Relaxed surfaces of ScIrAs (Pnma)

Miller indices refer to the conventional cell with roughly a = 6.5 Å, b = 4.0 Å, c = 7.5 Å. A slab's termination, or an adsorbate's site, needn't be the most stable one. Unless it was free, the lattice is the bulk crystal's, which may come from another functional.

A (100) slab (8 As, 8 Ir and 8 Sc atoms), relaxed in RPBE:
24
Lattice="4.0931 0 0 0 7.5883 0 0 0 27.7221" pbc="T T F"
Sc 1.023 1.305 7.763
As 3.07 2.893 8.271
Ir 1.023 4.142 8.733
As 1.023 6.57 8.956
Ir 3.07 0.543 9.556
Sc 3.07 5.224 10.367
Sc 1.023 2.42 10.697
Ir 1.023 7.102 11.658
As 3.07 0.913 12.029
As 1.023 4.723 12.375
Ir 3.07 3.302 12.823
Sc 3.07 6.19 13.725
Sc 1.023 1.398 13.997
Ir 1.023 4.287 14.9
As 3.07 2.865 15.347
As 1.023 6.675 15.693
Ir 3.07 0.487 16.064
Sc 3.07 5.168 17.025
Sc 1.023 2.365 17.355
Ir 1.023 7.046 18.166
As 3.07 1.019 18.766
Ir 3.07 3.446 18.989
As 1.023 4.695 19.451
Sc 3.07 6.283 19.959

A (100) slab with CO added as an adsorbate (16 As, 1 C, 16 Ir, 1 O and 16 Sc atoms), relaxed in RPBE with the first 34 atoms held:
50
Lattice="-8.1862 0 0 -4.0931 -7.5883 0 0 0 27.7221" pbc="T T F"
Sc -11.256 -6.283 6.513
Sc -7.163 -6.283 6.513
As -9.209 -4.695 7.021
As -5.116 -4.695 7.021
Ir -7.163 -3.446 7.483
Ir -3.07 -3.446 7.483
As -7.163 -1.019 7.706
As -3.07 -1.019 7.706
Ir -9.209 -7.046 8.306
Ir -5.116 -7.046 8.306
Sc -9.209 -2.365 9.117
Sc -5.116 -2.365 9.117
Sc -7.163 -5.168 9.447
Sc -3.07 -5.168 9.447
Ir -7.163 -0.487 10.408
Ir -3.07 -0.487 10.408
As -9.209 -6.675 10.779
As -5.116 -6.675 10.779
As -7.163 -2.865 11.125
As -3.07 -2.865 11.125
Ir -9.209 -4.287 11.573
Ir -5.116 -4.287 11.573
Sc -5.116 -1.398 12.475
Sc -1.023 -1.398 12.475
Sc -11.256 -6.19 12.747
Sc -7.163 -6.19 12.747
Ir -7.163 -3.302 13.65
Ir -3.07 -3.302 13.65
As -9.209 -4.723 14.097
As -5.116 -4.723 14.097
As -7.163 -0.913 14.443
As -3.07 -0.913 14.443
Ir -9.209 -7.102 14.814
Ir -5.116 -7.102 14.814
Sc -9.199 -2.414 15.811
Sc -5.116 -2.416 15.811
Sc -7.149 -5.231 16.101
Sc -3.074 -5.221 16.101
Ir -3.03 -0.572 16.905
Ir -7.158 -0.5 16.889
As -9.216 -6.599 17.48
As -5.095 -6.604 17.526
Ir -9.156 -4.158 17.741
Ir -5.144 -4.156 17.758
As -3.057 -2.987 18.122
As -7.147 -2.755 18.165
Sc -4.976 -1.282 18.829
Sc -1.142 -1.318 18.857
C -2.877 -0.685 20.087
O -3.912 -0.391 20.639

A (100) slab with CO added as an adsorbate (16 As, 1 C, 16 Ir, 1 O and 16 Sc atoms), relaxed in RPBE with the first 34 atoms held:
50
Lattice="-8.1862 0 0 -4.0931 -7.5883 0 0 0 27.7221" pbc="T T F"
Sc -11.256 -6.283 6.513
Sc -7.163 -6.283 6.513
As -9.209 -4.695 7.021
As -5.116 -4.695 7.021
Ir -7.163 -3.446 7.483
Ir -3.07 -3.446 7.483
As -7.163 -1.019 7.706
As -3.07 -1.019 7.706
Ir -9.209 -7.046 8.306
Ir -5.116 -7.046 8.306
Sc -9.209 -2.365 9.117
Sc -5.116 -2.365 9.117
Sc -7.163 -5.168 9.447
Sc -3.07 -5.168 9.447
Ir -7.163 -0.487 10.408
Ir -3.07 -0.487 10.408
As -9.209 -6.675 10.779
As -5.116 -6.675 10.779
As -7.163 -2.865 11.125
As -3.07 -2.865 11.125
Ir -9.209 -4.287 11.573
Ir -5.116 -4.287 11.573
Sc -5.116 -1.398 12.475
Sc -1.023 -1.398 12.475
Sc -11.256 -6.19 12.747
Sc -7.163 -6.19 12.747
Ir -7.163 -3.302 13.65
Ir -3.07 -3.302 13.65
As -9.209 -4.723 14.097
As -5.116 -4.723 14.097
As -7.163 -0.913 14.443
As -3.07 -0.913 14.443
Ir -9.209 -7.102 14.814
Ir -5.116 -7.102 14.814
Sc -5.117 -2.431 15.74
Sc -9.209 -2.396 15.772
Sc -7.201 -5.223 16.117
Sc -3.034 -5.223 16.117
Ir -7.202 -0.539 16.904
Ir -3.035 -0.539 16.903
As -9.21 -6.676 17.471
As -5.118 -6.579 17.504
Ir -5.12 -4.148 17.692
As -7.176 -2.883 18.066
As -3.066 -2.879 18.065
Ir -9.216 -4.285 18.151
Sc -5.122 -1.376 18.734
Sc -1.027 -1.309 18.743
C -9.234 -4.847 19.938
O -9.254 -5.283 21.032
